Relaxed point defects in Ag2In2Se3S (C2)

Each is one defect in a periodic cell, named by the atoms that it adds and removes. Nearby atoms may have rearranged, and its site needn't be the most stable one. Unless it was free, the lattice is the bulk crystal's, which may come from another functional.

One interstitial O atom (Ag12In12OS6Se18, charge +1, atomic moments summing to 0.7 μB), loosely relaxed in HSE06:
49
Lattice="-6.5161 -9.1972 0.0304 6.5161 -9.1972 -0.0304 -5.4501 0 10.6156" pbc="T T T"
Se 0.011 -13.887 0.001
Se 0.006 -7.628 0.007
Se 0.069 -1.732 0.005
Ag 4.659 -9.316 0.804
Ag -1.993 -6.068 0.782
Ag -1.954 -12.342 0.897
Se 2.574 -10.83 1.27
Se -3.946 -7.76 1.272
Se 2.639 -4.83 1.385
In 0.673 -9.218 1.916
In 0.663 -15.406 1.968
In 0.701 -3.229 2.017
S -1.311 -10.548 2.534
S -1.344 -4.495 2.62
S -1.182 -16.91 2.669
In -3.196 -15.684 3.281
In -3.269 -9.225 3.271
In -3.297 -3.125 3.3
Se -5.036 -10.959 4.046
Se 1.278 -7.81 4.003
Se -5.246 -4.686 4.002
Ag -0.564 -12.094 4.343
Ag -0.713 -6.146 4.39
Ag -7.115 -9.43 4.489
Se -2.923 -13.075 4.981
O -2.561 -14.846 5.23
Se -2.67 -7.719 5.276
Se -2.671 -1.628 5.304
Ag 1.82 -9.361 6.111
Ag -4.633 -6.165 6.155
Ag -4.722 -12.245 6.627
Se -0.237 -10.874 6.637
Se -6.625 -7.822 6.578
Se -0.164 -4.714 6.608
In -2.117 -15.6 7.211
In -2.111 -9.215 7.295
In -2.08 -3.125 7.321
S -4.123 -16.823 7.899
S -4.032 -4.517 7.95
S -4.057 -10.472 8.152
In -6.028 -15.413 8.634
In -6.024 -3.224 8.617
In -6.091 -9.192 8.697
Se -1.533 -13.943 9.088
Se -1.407 -7.787 9.314
Se -7.965 -10.83 9.351
Ag -3.492 -12.346 9.749
Ag -3.42 -6.166 9.738
Ag -10.034 -9.264 9.759

One interstitial O atom (Ag12In12OS6Se18), loosely relaxed in HSE06:
49
Lattice="-6.5161 -9.1972 0.0304 6.5161 -9.1972 -0.0304 -5.4501 0 10.6156" pbc="T T T"
Se 0.016 -13.865 0.01
Se 0.028 -7.641 0.001
Ag 4.619 -9.275 0.859
Ag -1.963 -6.101 0.861
Ag -1.965 -12.352 0.96
Se 2.57 -4.822 1.216
Se 2.566 -10.85 1.284
Se -3.97 -7.733 1.282
In 0.632 -15.387 2
In 0.719 -9.174 1.951
In 0.717 -3.204 1.976
S -1.306 -10.473 2.498
S -1.335 -4.454 2.648
S -1.286 -16.791 2.661
In -3.29 -9.226 3.268
In -3.321 -3.126 3.339
In -3.244 -15.432 3.352
Se -5.055 -10.95 4.023
Se 1.338 -7.773 4.027
Se -5.301 -4.651 4.019
Ag -0.824 -12.214 4.221
Ag -7.112 -9.352 4.383
Ag -0.706 -6.183 4.352
Se -3.063 -13.304 4.954
Se -2.687 -7.706 5.271
Se -2.635 -1.592 5.294
O -2.319 -14.972 5.357
Ag -4.688 -6.181 6.15
Ag 1.876 -9.322 6.175
Se -0.182 -10.879 6.535
Se -6.601 -7.91 6.615
Se -0.223 -4.753 6.617
Ag -4.751 -12.325 6.682
In -2.037 -9.242 7.237
In -2.03 -15.629 7.317
In -2.089 -3.112 7.305
S -4.065 -4.474 7.901
S -4.087 -16.8 7.972
S -3.983 -10.512 8.114
In -6.035 -3.147 8.582
In -6.027 -15.407 8.655
In -6.02 -9.261 8.715
Se -7.972 -4.75 9.195
Se -1.4 -7.813 9.288
Se -7.935 -10.858 9.358
Ag -3.441 -6.209 9.6
Ag -3.464 -12.367 9.732
Ag -10.004 -9.299 9.778
Se -5.427 -1.676 10.613

One interstitial O atom (Ag12In12OS6Se18, charge -1, atomic moments summing to 0.8 μB), loosely relaxed in HSE06:
49
Lattice="-6.5161 -9.1972 0.0304 6.5161 -9.1972 -0.0304 -5.4501 0 10.6156" pbc="T T T"
Se -0.033 -7.701 0.035
Ag -1.912 -12.492 0.825
Ag 4.472 -9.296 0.804
Ag -1.987 -6.17 1.005
Se 2.378 -4.723 1.127
Se 2.446 -10.864 1.302
Se -4.129 -7.576 1.412
In 0.617 -3.051 1.919
In 0.309 -15.117 2.118
In 0.619 -9.188 2.069
S -1.341 -16.906 2.643
S -1.338 -10.566 2.648
S -1.342 -4.369 2.645
O -1.335 -13.772 2.651
In -2.985 -15.115 3.175
In -3.3 -9.191 3.215
In -3.298 -3.047 3.371
Se 1.447 -7.573 3.872
Se -5.127 -10.865 3.985
Se -5.051 -4.728 4.168
Ag -0.698 -6.172 4.285
Ag -0.761 -12.505 4.475
Ag -7.155 -9.299 4.479
Se -2.654 -7.701 5.25
Se -2.671 -1.535 5.365
Se -2.834 -13.869 5.473
Ag 1.774 -9.144 5.937
Ag -4.775 -12.275 6.316
Ag -4.598 -6.272 6.316
Se -0.178 -10.866 6.479
Se -0.243 -4.732 6.562
Se -6.697 -7.791 6.668
In -2.071 -9.255 7.199
In -2.132 -15.451 7.348
In -2.088 -3.102 7.33
S -4.065 -16.871 7.951
S -4.065 -10.529 7.952
S -4.064 -4.441 7.957
In -5.999 -15.452 8.554
In -6.043 -3.102 8.576
In -6.06 -9.251 8.697
Se -1.436 -7.793 9.228
Se -7.889 -4.733 9.341
Se -7.947 -10.865 9.422
Ag -3.363 -12.281 9.587
Ag -3.53 -6.273 9.604
Ag -9.904 -9.152 9.961
Se -5.302 -13.875 10.435
Se -5.459 -1.536 10.54

One interstitial O atom (Ag12In12OS6Se18, charge -2), loosely relaxed in HSE06:
49
Lattice="-6.5161 -9.1972 0.0304 6.5161 -9.1972 -0.0304 -5.4501 0 10.6156" pbc="T T T"
Se -0.04 -7.695 0.024
Ag 4.421 -9.322 0.749
Ag -1.929 -12.42 0.908
Ag -1.997 -6.171 1.021
Se 2.364 -4.715 1.151
Se 2.412 -10.887 1.279
Se -4.139 -7.588 1.414
In 0.627 -3.053 1.927
In 0.262 -15.165 2.111
In 0.625 -9.177 2.057
S -1.348 -17.027 2.642
S -1.34 -4.357 2.642
O -1.329 -13.934 2.651
S -1.333 -10.536 2.659
In -2.937 -15.147 3.178
In -3.303 -9.182 3.231
In -3.309 -3.053 3.36
Se 1.455 -7.57 3.865
Se -5.097 -10.884 4.008
Se -5.017 -4.746 4.133
Ag -0.703 -6.177 4.266
Ag -0.714 -12.449 4.412
Ag -7.119 -9.331 4.524
Se -2.651 -7.697 5.265
Se -2.684 -1.526 5.352
Se -2.821 -13.87 5.492
Ag 1.752 -9.145 5.941
Ag -4.593 -6.231 6.302
Ag -4.743 -12.307 6.361
Se -0.186 -10.852 6.511
Se -0.256 -4.73 6.543
Se -6.69 -7.75 6.661
In -2.057 -9.237 7.223
In -2.091 -3.088 7.311
In -2.149 -15.428 7.356
S -4.063 -16.878 7.953
S -4.065 -10.502 7.953
S -4.066 -4.414 7.959
In -5.983 -15.432 8.546
In -6.042 -3.082 8.596
In -6.072 -9.228 8.672
Se -1.45 -7.749 9.23
Se -7.93 -10.858 9.39
Se -7.876 -4.727 9.36
Ag -3.404 -12.319 9.538
Ag -3.543 -6.226 9.63
Ag -9.876 -9.17 9.949
Se -5.315 -13.878 10.416
Se -5.455 -1.523 10.556

One interstitial O atom (Ag12In12OS6Se18, charge +2), loosely relaxed in HSE06:
49
Lattice="-6.5161 -9.1972 0.0304 6.5161 -9.1972 -0.0304 -5.4501 0 10.6156" pbc="T T T"
Se 0.012 -7.609 0
Se 0.075 -1.769 0.012
Ag -2.031 -6.096 0.731
Ag 4.724 -9.299 0.824
Ag -1.88 -12.309 0.858
Se 2.62 -10.813 1.258
Se -3.965 -7.815 1.27
Se -3.771 -14.022 1.462
In 0.712 -9.2 1.891
In 0.674 -15.421 1.98
In 0.702 -3.346 1.961
S -1.239 -10.57 2.551
S -1.345 -4.558 2.604
S -1.143 -16.946 2.739
In -3.18 -15.717 3.31
In -3.17 -9.211 3.268
In -3.264 -3.13 3.275
Se -4.973 -11.009 3.982
Se 1.286 -7.832 4.012
Se -5.21 -4.694 4.003
Ag -0.387 -12.006 4.412
Ag -0.693 -6.149 4.422
Ag -7.061 -9.502 4.515
Se -2.771 -12.885 5.048
O -2.704 -14.688 5.218
Se -2.671 -7.713 5.294
Se -2.661 -1.638 5.295
Ag 1.752 -9.473 6.089
Ag -4.655 -6.178 6.166
Ag -4.808 -12.12 6.413
Se -6.691 -7.79 6.561
Se -0.146 -4.688 6.603
Se -0.328 -10.888 6.721
In -2.196 -15.575 7.181
In -2.217 -9.189 7.346
In -2.092 -3.128 7.33
S -4.175 -16.874 7.827
S -4.033 -4.548 7.965
S -4.154 -10.483 8.128
In -6.038 -15.432 8.614
In -6.159 -9.151 8.695
In -6.046 -3.304 8.659
Se -1.615 -13.949 9.087
Se -1.41 -7.795 9.346
Se -8.001 -10.82 9.357
Ag -10.081 -9.247 9.725
Ag -3.533 -12.29 9.785
Ag -3.393 -6.127 9.803
Se -5.425 -13.927 10.61
